Relaxed structures: amorphous Mg0.8Tb0.2O1.1 on 4H-SiC

The learned potential PET-MAD made the insulator by melting and quenching. DFT then relaxed each cell, the stacks only partly.

A periodic stack with two interfaces, and hydrogen caps where the channel is cut (C120H24Mg40O67Si120Tb10), relaxed in r2SCAN:
381
Lattice="9.2284 5.328 0 -9.2284 5.328 0 0 0 45.4768" pbc="T T T"
Si 1.568 2.633 0.016
Si -1.547 7.944 0.01
Si -0.022 5.309 0.059
Si 4.598 7.983 0.328
C -0.005 1.754 0.592
C -4.643 4.443 0.591
C -1.561 4.418 0.644
C 1.537 4.426 0.633
C 4.601 4.43 0.615
C -6.145 7.087 0.647
C -3.102 7.079 0.602
C 3.056 7.094 0.62
C 6.152 7.081 0.575
C -1.549 9.746 0.602
C 1.524 9.769 0.601
C -0.002 7.09 0.652
Si 0.003 1.771 2.492
Si -7.698 4.446 2.493
Si -4.622 4.449 2.533
Si -1.539 4.437 2.517
Si 1.541 4.433 2.51
Si 4.613 4.43 2.499
Si -6.152 7.102 2.512
Si -3.08 7.101 2.496
Si -0.003 7.105 2.519
Si 3.067 7.099 2.545
Si 6.159 7.095 2.533
Si -1.539 9.76 2.493
C -1.538 0.888 3.142
C 1.538 0.888 3.142
C -6.152 3.552 3.142
C -3.076 3.552 3.142
C 0 3.552 3.142
C 3.076 3.552 3.142
C 6.152 3.552 3.142
C -4.614 6.216 3.142
C -1.538 6.216 3.142
C 1.538 6.216 3.142
C 4.614 6.216 3.142
C 0 8.88 3.142
Si -1.538 0.888 5.036
Si 1.538 0.888 5.036
Si -6.152 3.552 5.036
Si -3.076 3.552 5.036
Si 0 3.552 5.036
Si 3.076 3.552 5.036
Si 6.152 3.552 5.036
Si -4.614 6.216 5.036
Si -1.538 6.216 5.036
Si 1.538 6.216 5.036
Si 4.614 6.216 5.036
Si 0 8.88 5.036
C -3.076 1.776 5.666
C 0 1.776 5.666
C 3.076 1.776 5.666
C -7.69 4.44 5.666
C -4.614 4.44 5.666
C -1.538 4.44 5.666
C 1.538 4.44 5.666
C 4.614 4.44 5.666
C 7.69 4.44 5.666
C -3.076 7.104 5.666
C 0 7.104 5.666
C 3.076 7.104 5.666
Si -3.076 1.776 7.554
Si 0 1.776 7.554
Si 3.076 1.776 7.554
Si -7.69 4.44 7.554
Si -4.614 4.44 7.554
Si -1.538 4.44 7.554
Si 1.538 4.44 7.554
Si 4.614 4.44 7.554
Si 7.69 4.44 7.554
Si -3.076 7.104 7.554
Si 0 7.104 7.554
Si 3.076 7.104 7.554
C 0 0 8.178
C -4.614 2.664 8.178
C -1.538 2.664 8.178
C 1.538 2.664 8.178
C 4.614 2.664 8.178
C -6.152 5.328 8.178
C -3.076 5.328 8.178
C 0 5.328 8.178
C 3.076 5.328 8.178
C 6.152 5.328 8.178
C -1.538 7.992 8.178
C 1.538 7.992 8.178
Si 0 0 10.071
Si -4.614 2.664 10.071
Si -1.538 2.664 10.071
Si 1.538 2.664 10.071
Si 4.614 2.664 10.071
Si -6.152 5.328 10.071
Si -3.076 5.328 10.071
Si 0 5.328 10.071
Si 3.076 5.328 10.071
Si 6.152 5.328 10.071
Si -1.538 7.992 10.071
Si 1.538 7.992 10.071
C -3.076 1.776 10.702
C 0 1.776 10.702
C 3.076 1.776 10.702
C -7.69 4.44 10.702
C -4.614 4.44 10.702
C -1.538 4.44 10.702
C 1.538 4.44 10.702
C 4.614 4.44 10.702
C 7.69 4.44 10.702
C -3.076 7.104 10.702
C 0 7.104 10.702
C 3.076 7.104 10.702
H -3.076 1.776 11.772
H 0 1.776 11.772
H 3.076 1.776 11.772
H -7.69 4.44 11.772
H -4.614 4.44 11.772
H -1.538 4.44 11.772
H 1.538 4.44 11.772
H 4.614 4.44 11.772
H 7.69 4.44 11.772
H -3.076 7.104 11.772
H 0 7.104 11.772
H 3.076 7.104 11.772
H -3.076 1.776 15.632
H 0 1.776 15.632
H 3.076 1.776 15.632
H -7.69 4.44 15.632
H -4.614 4.44 15.632
H -1.538 4.44 15.632
H 1.538 4.44 15.632
H 4.614 4.44 15.632
H 7.69 4.44 15.632
H -3.076 7.104 15.632
H 0 7.104 15.632
H 3.076 7.104 15.632
C -3.076 1.776 16.702
C 0 1.776 16.702
C 3.076 1.776 16.702
C -7.69 4.44 16.702
C -4.614 4.44 16.702
C -1.538 4.44 16.702
C 1.538 4.44 16.702
C 4.614 4.44 16.702
C 7.69 4.44 16.702
C -3.076 7.104 16.702
C 0 7.104 16.702
C 3.076 7.104 16.702
Si 0 0 17.333
Si -4.614 2.664 17.333
Si -1.538 2.664 17.333
Si 1.538 2.664 17.333
Si 4.614 2.664 17.333
Si -6.152 5.328 17.333
Si -3.076 5.328 17.333
Si 0 5.328 17.333
Si 3.076 5.328 17.333
Si 6.152 5.328 17.333
Si -1.538 7.992 17.333
Si 1.538 7.992 17.333
C 0 0 19.227
C -4.614 2.664 19.227
C -1.538 2.664 19.227
C 1.538 2.664 19.227
C 4.614 2.664 19.227
C -6.152 5.328 19.227
C -3.076 5.328 19.227
C 0 5.328 19.227
C 3.076 5.328 19.227
C 6.152 5.328 19.227
C -1.538 7.992 19.227
C 1.538 7.992 19.227
Si -3.076 1.776 19.85
Si 0 1.776 19.85
Si 3.076 1.776 19.85
Si -7.69 4.44 19.85
Si -4.614 4.44 19.85
Si -1.538 4.44 19.85
Si 1.538 4.44 19.85
Si 4.614 4.44 19.85
Si 7.69 4.44 19.85
Si -3.076 7.104 19.85
Si 0 7.104 19.85
Si 3.076 7.104 19.85
C -3.076 1.776 21.738
C 0 1.776 21.738
C 3.076 1.776 21.738
C -7.69 4.44 21.738
C -4.614 4.44 21.738
C -1.538 4.44 21.738
C 1.538 4.44 21.738
C 4.614 4.44 21.738
C 7.69 4.44 21.738
C -3.076 7.104 21.738
C 0 7.104 21.738
C 3.076 7.104 21.738
Si -1.538 0.888 22.369
Si 1.538 0.888 22.369
Si -6.152 3.552 22.369
Si -3.076 3.552 22.369
Si 0 3.552 22.369
Si 3.076 3.552 22.369
Si 6.152 3.552 22.369
Si -4.614 6.216 22.369
Si -1.538 6.216 22.369
Si 1.538 6.216 22.369
Si 4.614 6.216 22.369
Si 0 8.88 22.369
C -1.538 0.888 24.262
C 1.538 0.888 24.262
C -6.152 3.552 24.262
C -3.076 3.552 24.262
C 0 3.552 24.262
C 3.076 3.552 24.262
C 6.152 3.552 24.262
C -4.614 6.216 24.262
C -1.538 6.216 24.262
C 1.538 6.216 24.262
C 4.614 6.216 24.262
C 0 8.88 24.262
Si -3.077 1.777 24.901
Si 0.001 1.777 24.883
Si -7.686 4.449 24.904
Si -4.614 4.441 24.914
Si -1.532 4.439 24.902
Si 1.541 4.441 24.875
Si 4.614 4.432 24.897
Si 7.694 4.445 24.898
Si -6.145 7.101 24.896
Si -3.075 7.101 24.892
Si 0 7.109 24.894
Si 3.079 7.104 24.891
C 1.556 4.449 26.739
C -3.074 1.782 26.791
C 0.013 1.791 26.755
C -4.602 4.447 26.822
C -1.507 4.444 26.802
C 4.62 4.419 26.795
C -7.674 4.473 26.812
C 7.701 4.461 26.79
C -6.131 7.105 26.78
C -3.059 7.097 26.774
C 0.01 7.133 26.787
C 3.088 7.108 26.773
Si 0.006 0.047 27.411
Si -1.52 2.651 27.401
Si 1.551 2.68 27.368
Si -3.049 5.329 27.422
Si 3.079 5.327 27.373
Si 6.143 5.329 27.398
Si 0.054 5.353 27.384
Si -4.584 7.955 27.422
Si -1.548 8.008 27.406
Si 1.565 8.019 27.373
Si -4.61 2.666 27.453
Si -6.124 5.354 27.461
O -1.49 2.635 29.046
O 1.627 2.682 28.985
O 3.044 5.3 29.028
O 6.084 5.322 29.039
O 0.142 5.385 29.024
O 1.588 8.048 29.029
O -1.631 8.093 29.041
O 0 0.162 29.078
O -2.953 5.317 29.055
O -6.109 5.412 29.133
O -4.536 7.868 29.095
O 4.537 7.941 29.078
Mg -1.36 4.433 29.723
Mg 3.171 3.513 29.929
Mg 1.593 6.308 30.023
Mg 1.618 1.076 30.114
Mg 7.421 6.321 30.079
Mg 4.568 6.216 30.202
Mg -3.107 8.844 30.251
Tb -0.049 8.854 30.334
Mg -4.053 6.181 30.397
Tb -5.927 3.68 30.656
O 4.589 4.409 31.191
O 7.568 4.673 31.345
O 3.06 6.937 31.294
O 2.277 2.539 31.498
O 6.117 6.956 31.509
O 0.399 7.066 31.527
O -7.834 4.941 31.56
O -1.176 4.381 31.69
O -4.338 4.672 31.69
O -3.015 7.232 31.767
Mg -2.894 3.441 32.015
Mg 0.553 3.444 32.095
Mg -1.281 6.355 32.103
Mg 5.935 5.244 32.46
Mg 3.49 3.757 32.612
Mg 8.915 5.312 32.616
Mg 1.928 6.755 32.826
O 0.031 1.821 33.027
O 1.698 4.729 33.232
Mg 1.979 1.41 33.297
O 3.603 2.297 33.979
O 4.974 4.659 34.077
O -1.106 6.598 34.081
Tb -3.554 6.879 34.098
O 1.943 8.13 34.243
O -1.082 9.996 34.252
Mg 0.03 5.004 34.423
Mg -0.054 8.314 34.572
Mg -0.691 1.528 34.896
O -4.203 5.016 35.185
O -0.972 3.52 35.259
O -7.771 6.161 35.271
Tb 3.241 4.087 35.406
Mg 6.526 4.664 35.384
Tb -6.414 4.346 35.538
O 1.314 5.082 35.918
Mg -2.632 4.227 36.12
O 6.858 6.473 36.121
O -2.975 8.047 36.085
O 0.349 8.264 36.492
Mg -0.03 4.118 36.93
Mg 5.14 7.111 36.944
O 3.949 5.565 36.963
Mg -1.317 7.322 37.031
Mg 1.701 1.532 37.134
Tb 1.921 6.737 37.137
O -1.449 5.417 37.246
O 3.52 8.285 37.158
O 3.194 2.815 37.265
Mg -4.174 7.559 37.572
Mg -1.536 1.637 37.903
O -7.247 5.092 37.938
O 0.242 2.551 38.002
O -2.998 3.128 38.012
Mg 0.161 9.529 38.055
Mg 3.621 4.4 38.505
O 7.947 5.283 38.732
O -4.084 5.933 38.698
Mg -2.369 4.845 38.851
O 1.732 5.379 38.933
O -0.698 7.828 38.88
Tb -5.53 4.415 39.021
O 5.22 3.439 39.172
Mg -2.075 9.117 39.69
Mg 0.186 6.383 39.879
Tb 0.973 3.365 40.089
O -1.081 4.818 40.326
Mg -4.677 7.182 40.273
O -5.709 5.314 41.045
O 2.919 2.623 41.058
O 0.213 1.882 41.577
O 0.202 7.156 41.644
O -1.683 9.501 41.598
O -3.33 7.017 41.662
O 1.319 4.582 41.843
Tb -1.549 5.945 42.248
Mg -7.217 6.371 42.17
Tb 7.703 6.16 42.376
Mg 2.945 3.718 42.73
Mg -4.617 5.892 42.726
Mg -3.045 8.677 42.806
Mg -0.081 8.72 42.76
Mg 1.47 6.228 42.87
Mg 0.166 3.422 42.97
O -1.479 2.646 43.806
O 4.531 2.718 43.79
O -3.121 5.221 43.816
O 6.161 5.229 43.793
O 3.035 5.381 43.829
O -6.195 5.458 43.788
O -0.038 10.545 43.754
O 1.667 2.616 43.863
O -0.08 5.252 43.907
O -1.55 7.863 43.852
O 1.477 7.96 43.851
Si -1.528 2.668 45.441
Si 4.584 2.658 45.438
Si -6.204 5.348 45.402
Si -3.074 5.298 45.439
Si 3.074 5.311 45.447
Si 6.13 5.274 45.419
Si -0.014 10.627 45.412
Si 1.511 8.002 45.458

A periodic stack with two interfaces, and hydrogen caps where the channel is cut (C120H24Mg40O67Si120Tb10), relaxed in r2SCAN:
381
Lattice="9.2284 5.328 0 -9.2284 5.328 0 0 0 43.5206" pbc="T T T"
Si 1.473 2.702 0.018
Si -9.188 5.331 0.001
Si -6.145 5.303 0.026
Si 6.147 5.348 0.014
Si -4.589 8.003 0.023
Si -1.52 7.955 0.001
C -0.025 1.768 0.631
C 3.07 1.78 0.58
C -4.605 4.426 0.613
C -1.54 4.424 0.617
C 4.616 4.443 0.619
C 1.542 4.461 0.634
C -3.068 7.088 0.617
C 0.009 7.092 0.624
C 3.084 7.1 0.598
C 6.146 7.106 0.625
C 1.554 9.749 0.637
C -1.531 9.758 0.579
Si -3.077 1.778 2.509
Si -0.009 1.775 2.509
Si 3.074 1.777 2.499
Si -4.611 4.433 2.51
Si -1.538 4.434 2.502
Si 1.539 4.447 2.509
Si 4.612 4.442 2.51
Si -3.072 7.099 2.513
Si 0.003 7.1 2.51
Si 3.078 7.101 2.498
Si -1.537 9.766 2.498
Si 1.542 9.762 2.518
C -1.538 0.888 3.142
C 1.538 0.888 3.142
C -6.152 3.552 3.142
C -3.076 3.552 3.142
C 0 3.552 3.142
C 3.076 3.552 3.142
C 6.152 3.552 3.142
C -4.614 6.216 3.142
C -1.538 6.216 3.142
C 1.538 6.216 3.142
C 4.614 6.216 3.142
C 0 8.88 3.142
Si -1.538 0.888 5.036
Si 1.538 0.888 5.036
Si -6.152 3.552 5.036
Si -3.076 3.552 5.036
Si 0 3.552 5.036
Si 3.076 3.552 5.036
Si 6.152 3.552 5.036
Si -4.614 6.216 5.036
Si -1.538 6.216 5.036
Si 1.538 6.216 5.036
Si 4.614 6.216 5.036
Si 0 8.88 5.036
C -3.076 1.776 5.666
C 0 1.776 5.666
C 3.076 1.776 5.666
C -7.69 4.44 5.666
C -4.614 4.44 5.666
C -1.538 4.44 5.666
C 1.538 4.44 5.666
C 4.614 4.44 5.666
C 7.69 4.44 5.666
C -3.076 7.104 5.666
C 0 7.104 5.666
C 3.076 7.104 5.666
Si -3.076 1.776 7.554
Si 0 1.776 7.554
Si 3.076 1.776 7.554
Si -7.69 4.44 7.554
Si -4.614 4.44 7.554
Si -1.538 4.44 7.554
Si 1.538 4.44 7.554
Si 4.614 4.44 7.554
Si 7.69 4.44 7.554
Si -3.076 7.104 7.554
Si 0 7.104 7.554
Si 3.076 7.104 7.554
C 0 0 8.178
C -4.614 2.664 8.178
C -1.538 2.664 8.178
C 1.538 2.664 8.178
C 4.614 2.664 8.178
C -6.152 5.328 8.178
C -3.076 5.328 8.178
C 0 5.328 8.178
C 3.076 5.328 8.178
C 6.152 5.328 8.178
C -1.538 7.992 8.178
C 1.538 7.992 8.178
Si 0 0 10.071
Si -4.614 2.664 10.071
Si -1.538 2.664 10.071
Si 1.538 2.664 10.071
Si 4.614 2.664 10.071
Si -6.152 5.328 10.071
Si -3.076 5.328 10.071
Si 0 5.328 10.071
Si 3.076 5.328 10.071
Si 6.152 5.328 10.071
Si -1.538 7.992 10.071
Si 1.538 7.992 10.071
C -3.076 1.776 10.702
C 0 1.776 10.702
C 3.076 1.776 10.702
C -7.69 4.44 10.702
C -4.614 4.44 10.702
C -1.538 4.44 10.702
C 1.538 4.44 10.702
C 4.614 4.44 10.702
C 7.69 4.44 10.702
C -3.076 7.104 10.702
C 0 7.104 10.702
C 3.076 7.104 10.702
H -3.076 1.776 11.772
H 0 1.776 11.772
H 3.076 1.776 11.772
H -7.69 4.44 11.772
H -4.614 4.44 11.772
H -1.538 4.44 11.772
H 1.538 4.44 11.772
H 4.614 4.44 11.772
H 7.69 4.44 11.772
H -3.076 7.104 11.772
H 0 7.104 11.772
H 3.076 7.104 11.772
H -3.076 1.776 15.632
H 0 1.776 15.632
H 3.076 1.776 15.632
H -7.69 4.44 15.632
H -4.614 4.44 15.632
H -1.538 4.44 15.632
H 1.538 4.44 15.632
H 4.614 4.44 15.632
H 7.69 4.44 15.632
H -3.076 7.104 15.632
H 0 7.104 15.632
H 3.076 7.104 15.632
C -3.076 1.776 16.702
C 0 1.776 16.702
C 3.076 1.776 16.702
C -7.69 4.44 16.702
C -4.614 4.44 16.702
C -1.538 4.44 16.702
C 1.538 4.44 16.702
C 4.614 4.44 16.702
C 7.69 4.44 16.702
C -3.076 7.104 16.702
C 0 7.104 16.702
C 3.076 7.104 16.702
Si 0 0 17.333
Si -4.614 2.664 17.333
Si -1.538 2.664 17.333
Si 1.538 2.664 17.333
Si 4.614 2.664 17.333
Si -6.152 5.328 17.333
Si -3.076 5.328 17.333
Si 0 5.328 17.333
Si 3.076 5.328 17.333
Si 6.152 5.328 17.333
Si -1.538 7.992 17.333
Si 1.538 7.992 17.333
C 0 0 19.227
C -4.614 2.664 19.227
C -1.538 2.664 19.227
C 1.538 2.664 19.227
C 4.614 2.664 19.227
C -6.152 5.328 19.227
C -3.076 5.328 19.227
C 0 5.328 19.227
C 3.076 5.328 19.227
C 6.152 5.328 19.227
C -1.538 7.992 19.227
C 1.538 7.992 19.227
Si -3.076 1.776 19.85
Si 0 1.776 19.85
Si 3.076 1.776 19.85
Si -7.69 4.44 19.85
Si -4.614 4.44 19.85
Si -1.538 4.44 19.85
Si 1.538 4.44 19.85
Si 4.614 4.44 19.85
Si 7.69 4.44 19.85
Si -3.076 7.104 19.85
Si 0 7.104 19.85
Si 3.076 7.104 19.85
C -3.076 1.776 21.738
C 0 1.776 21.738
C 3.076 1.776 21.738
C -7.69 4.44 21.738
C -4.614 4.44 21.738
C -1.538 4.44 21.738
C 1.538 4.44 21.738
C 4.614 4.44 21.738
C 7.69 4.44 21.738
C -3.076 7.104 21.738
C 0 7.104 21.738
C 3.076 7.104 21.738
Si -1.538 0.888 22.369
Si 1.538 0.888 22.369
Si -6.152 3.552 22.369
Si -3.076 3.552 22.369
Si 0 3.552 22.369
Si 3.076 3.552 22.369
Si 6.152 3.552 22.369
Si -4.614 6.216 22.369
Si -1.538 6.216 22.369
Si 1.538 6.216 22.369
Si 4.614 6.216 22.369
Si 0 8.88 22.369
C -1.538 0.888 24.262
C 1.538 0.888 24.262
C -6.152 3.552 24.262
C -3.076 3.552 24.262
C 0 3.552 24.262
C 3.076 3.552 24.262
C 6.152 3.552 24.262
C -4.614 6.216 24.262
C -1.538 6.216 24.262
C 1.538 6.216 24.262
C 4.614 6.216 24.262
C 0 8.88 24.262
Si -3.075 1.775 24.904
Si 0.007 1.776 24.895
Si 3.074 1.779 24.897
Si -4.616 4.446 24.89
Si -1.533 4.442 24.891
Si 1.538 4.438 24.894
Si 4.608 4.436 24.883
Si -3.076 7.105 24.894
Si 0.002 7.102 24.899
Si 3.067 7.101 24.885
Si -1.533 9.763 24.89
Si 1.535 9.765 24.895
C 0.016 1.777 26.788
C 3.071 1.788 26.792
C -1.526 4.447 26.78
C 1.538 4.439 26.78
C 4.597 4.433 26.764
C -4.618 4.459 26.791
C -3.075 7.109 26.787
C 0.006 7.099 26.797
C 3.054 7.1 26.769
C 6.153 7.102 26.848
C -1.527 9.758 26.786
C 1.531 9.765 26.788
Si 0.005 0.007 27.419
Si -1.493 2.684 27.405
Si 1.543 2.681 27.438
Si 4.612 2.663 27.419
Si -6.179 5.347 27.4
Si -3.057 5.335 27.4
Si 0.019 5.324 27.428
Si 3.064 5.325 27.408
Si 6.142 5.272 27.362
Si -1.529 7.975 27.413
Si 1.531 7.997 27.435
Si 4.563 8.006 27.355
O 6.108 5.126 29.015
O -2.993 5.349 29.047
O -6.257 5.388 29.042
O 4.42 8.034 29.002
O 0.008 0.032 29.071
O -1.39 2.733 29.051
O 1.543 2.732 29.096
O 4.619 2.68 29.06
O 0.066 5.313 29.078
O 3.047 5.325 29.051
O -1.503 7.931 29.068
O 1.523 8.008 29.093
Tb 6.054 7.062 30.13
Mg 4.489 4.377 30.191
Mg -1.446 4.533 30.243
Mg 0.07 7.029 30.197
Mg -3.013 7.068 30.204
Mg 0.096 1.89 30.299
Mg 2.98 1.857 30.27
Mg 1.599 4.431 30.306
Mg -7.702 4.471 30.279
Mg 2.989 7.062 30.267
Tb -4.7 4.543 30.445
Tb -1.506 9.735 30.524
O -4.621 6.468 31.227
O 1.491 0.888 31.289
O -2.948 3.576 31.278
O 4.514 6.103 31.254
O -1.363 6.189 31.384
O 1.608 6.189 31.437
O -1.483 1.074 31.488
O 3.152 3.603 31.457
O 0.081 8.717 31.515
O 2.95 8.825 31.51
O -0.111 3.667 31.578
O -2.968 8.575 31.617
Mg 0.332 5.349 32.657
Mg -1.471 7.606 32.721
Mg 1.499 7.975 32.73
Mg 3.351 5.456 32.762
Tb -1.76 2.721 32.869
Tb -4.703 7.785 32.921
Mg 0.842 0.495 33.035
Mg -5.597 3.858 33.493
O 0.073 6.994 33.886
O 3.119 7.25 33.904
O -7.558 4.378 34.033
O 4.645 4.458 34.09
O -5.249 5.846 34.082
O -0.302 1.671 34.241
O 1.577 4.677 34.191
O -3.551 3.299 34.29
O -2.731 7.375 34.34
Mg 6.172 3.859 35.245
Tb -3.41 5.354 35.197
Mg 1.767 6.441 35.155
Mg 4.715 6.894 35.243
Tb 0.54 3.353 35.591
Mg -1.037 7.258 35.555
Mg 0.787 9.135 35.638
O -1.149 9.444 35.586
Mg -1.193 0.74 35.748
Mg 3.531 4.092 35.66
Mg -6.375 5.88 35.727
O 2.428 2.456 36.104
O 3.294 5.943 36.312
O 6.276 6.498 36.483
O -1.687 5.617 36.623
O 0.672 7.375 36.622
O 5.107 3.74 36.87
O -4.657 5.602 36.93
O -7.439 4.7 37.026
O -0.211 1.783 37.149
O 0.905 4.343 37.54
Mg -2.015 2.232 37.984
Mg -0.154 5.959 37.993
Mg 1.588 2.54 38.071
Mg 5.915 5.111 38.136
Mg 0.189 0.19 38.345
Tb 2.833 5.336 38.332
Mg -4.424 7.814 38.321
Mg 1.562 8.315 38.276
Mg -5.952 5.17 38.393
Mg -2.914 5.272 38.371
O 3.164 3.308 39.103
O 7.445 6.005 39.118
O -7.465 6.264 39.223
O -2.753 3.508 39.316
O 1.446 6.617 39.321
O 0.209 9.157 39.4
O -4.436 6.117 39.514
O -1.45 6.063 39.537
O 4.593 6.054 39.501
O 6.006 3.476 39.57
O -6.133 3.611 39.566
Mg -3.076 1.823 40.637
Tb -1.472 9.767 40.637
Mg -3.003 7.03 40.728
Mg 3.098 7.135 40.747
Tb 2.86 1.925 40.84
Mg -4.594 4.397 40.753
Mg 4.658 4.503 40.83
Mg 0.072 6.895 40.769
Mg 1.605 9.689 40.806
Mg -1.51 4.397 40.855
O -4.597 2.67 41.814
O -1.687 2.678 41.839
O -3.102 5.299 41.847
O 3.171 5.375 41.833
O 1.349 2.782 41.942
O -6.124 5.243 41.877
O -9.061 5.252 41.898
O -0.091 5.318 41.885
O 6.125 5.421 41.875
O -1.499 7.856 41.855
O 1.533 7.943 41.852
O -4.507 8.046 41.88
Si -1.553 2.651 43.465
Si -3.068 5.307 43.509
Si -0.002 5.307 43.501
Si 3.073 5.324 43.466
Si 1.54 7.972 43.515
Si 4.622 7.979 43.487
